Relaxed structures: P63/mmc Zr(0001) on P63/mmc WS2(0001)

7 cells of Zr(0001) on 7 of WS2(0001), with [5-1-40] along [5-4-10]; the film is strained by −2.1% and −2.1% in the plane and +1.5% along its normal. The learned potential PET-MAD placed the film on the substrate, for up to three pairs of terminations. DFT then relaxed up to 6 Å on each side of the interface, with the rest of the substrate held and the rest of the film rigid, and the same atoms of each slab alone.

The interface (S56W28Zr35), relaxed in r2SCAN+rVV10:
119
Lattice="-1.5837 8.2292 0 -6.3348 -5.4861 0 0 0 48" pbc="T T F"
S -6.334 -1.83 6.813
S -3.166 -1.83 6.813
S -4.75 0.913 6.813
S -1.583 0.913 6.813
S -6.334 3.656 6.813
S -3.166 3.656 6.813
S -1.583 6.4 6.813
W -6.335 -3.659 8.375
W -4.752 -0.916 8.375
W -1.584 -0.916 8.375
W -6.335 1.827 8.375
W -3.168 1.827 8.375
W -4.752 4.57 8.375
W -1.584 4.57 8.375
S -6.335 -1.829 9.937
S -3.167 -1.829 9.937
S -4.751 0.914 9.937
S -1.584 0.914 9.937
S -6.335 3.657 9.937
S -3.167 3.657 9.937
S -1.584 6.4 9.937
S -6.335 -3.657 12.99
S -4.751 -0.914 12.99
S -1.584 -0.914 12.99
S -6.335 1.829 12.99
S -3.167 1.829 12.99
S -4.751 4.572 12.99
S -1.584 4.572 12.99
W -6.335 -1.829 14.551
W -3.167 -1.829 14.551
W -4.751 0.914 14.551
W -1.584 0.914 14.551
W -6.335 3.657 14.551
W -3.167 3.657 14.551
W -1.584 6.401 14.551
S -6.335 -3.657 16.113
S -4.751 -0.914 16.113
S -1.584 -0.914 16.113
S -6.335 1.829 16.113
S -3.167 1.829 16.113
S -4.751 4.572 16.113
S -1.584 4.572 16.113
S -6.335 -1.829 19.199
S -3.167 -1.829 19.199
S -4.751 0.914 19.199
S -1.584 0.914 19.199
S -6.335 3.657 19.199
S -3.167 3.657 19.199
S -1.584 6.401 19.199
W -6.335 -3.657 20.761
W -4.751 -0.914 20.761
W -1.584 -0.914 20.761
W -6.335 1.829 20.761
W -3.167 1.829 20.761
W -4.751 4.572 20.761
W -1.584 4.572 20.761
S -6.335 -1.829 22.323
S -3.167 -1.829 22.323
S -4.751 0.914 22.323
S -1.584 0.914 22.323
S -6.335 3.657 22.323
S -3.167 3.657 22.323
S -1.584 6.401 22.323
S -6.328 -3.665 25.437
S -4.736 -0.897 25.448
S -1.556 -0.876 25.424
S -6.285 1.801 25.445
S -4.723 4.567 25.44
S -1.605 4.568 25.432
S -3.154 1.832 25.499
W -6.349 -1.818 26.967
W -3.119 -1.807 26.966
W -4.73 0.908 27.05
W -1.559 0.91 27.033
W -6.315 3.634 26.969
W -3.156 3.669 27.032
W -1.574 6.409 26.986
S -6.257 -3.626 28.613
S -4.73 -0.998 28.604
S -1.55 -0.926 28.63
S -6.346 1.821 28.641
S -4.799 4.615 28.617
S -1.562 4.6 28.613
S -3.126 1.836 28.773
Zr -4.474 0.529 30.672
Zr -4.759 -2.676 30.847
Zr -1.324 1.42 30.775
Zr -3.659 3.641 30.756
Zr -7.206 -0.807 31.143
Zr -6.761 2.387 31.149
Zr -1.877 -1.537 31.169
Zr -3.176 1.852 33.308
Zr -5.551 3.931 33.434
Zr -6.574 -2.618 33.49
Zr -3.829 -1.185 33.454
Zr -0.739 -0.087 33.605
Zr -6.091 0.726 33.58
Zr -2.734 4.962 33.574
Zr -4.787 -2.738 36.154
Zr -1.845 -1.562 36.154
Zr -4.334 0.397 36.154
Zr -1.393 1.573 36.154
Zr -6.823 2.356 36.154
Zr -3.882 3.532 36.154
Zr -0.94 4.708 36.154
Zr -6.6 -2.478 38.786
Zr -3.659 -1.302 38.786
Zr -0.718 -0.127 38.786
Zr -6.147 0.657 38.786
Zr -3.206 1.832 38.786
Zr -5.695 3.792 38.786
Zr -2.754 4.967 38.786
Zr -4.791 -2.747 41.242
Zr -1.85 -1.571 41.242
Zr -4.339 0.388 41.242
Zr -1.398 1.564 41.242
Zr -6.827 2.348 41.242
Zr -3.886 3.523 41.242
Zr -0.945 4.699 41.242

The strained slab of P63/mmc Zr(0001) alone (Zr35), relaxed in r2SCAN+rVV10:
35
Lattice="-1.5837 8.2292 0 -6.3348 -5.4861 0 0 0 24" pbc="T T F"
Zr -4.719 -2.704 6.877
Zr -1.778 -1.528 6.877
Zr -7.208 -0.744 6.877
Zr -4.267 0.431 6.877
Zr -1.326 1.607 6.877
Zr -6.755 2.391 6.877
Zr -3.814 3.566 6.877
Zr -6.564 -2.425 9.331
Zr -3.623 -1.249 9.331
Zr -0.682 -0.073 9.331
Zr -6.112 0.71 9.331
Zr -3.17 1.886 9.331
Zr -5.659 3.845 9.331
Zr -2.718 5.021 9.331
Zr -4.727 -2.707 11.998
Zr -1.786 -1.532 11.998
Zr -7.216 -0.748 11.998
Zr -4.274 0.428 11.998
Zr -1.333 1.603 11.998
Zr -6.763 2.387 11.998
Zr -3.822 3.563 11.998
Zr -6.54 -2.447 14.63
Zr -3.599 -1.272 14.63
Zr -0.658 -0.096 14.63
Zr -6.088 0.687 14.63
Zr -3.147 1.863 14.63
Zr -5.635 3.822 14.63
Zr -2.694 4.998 14.63
Zr -4.731 -2.716 17.087
Zr -1.79 -1.54 17.087
Zr -7.22 -0.757 17.087
Zr -4.279 0.419 17.087
Zr -1.338 1.594 17.087
Zr -6.768 2.378 17.087
Zr -3.827 3.554 17.087
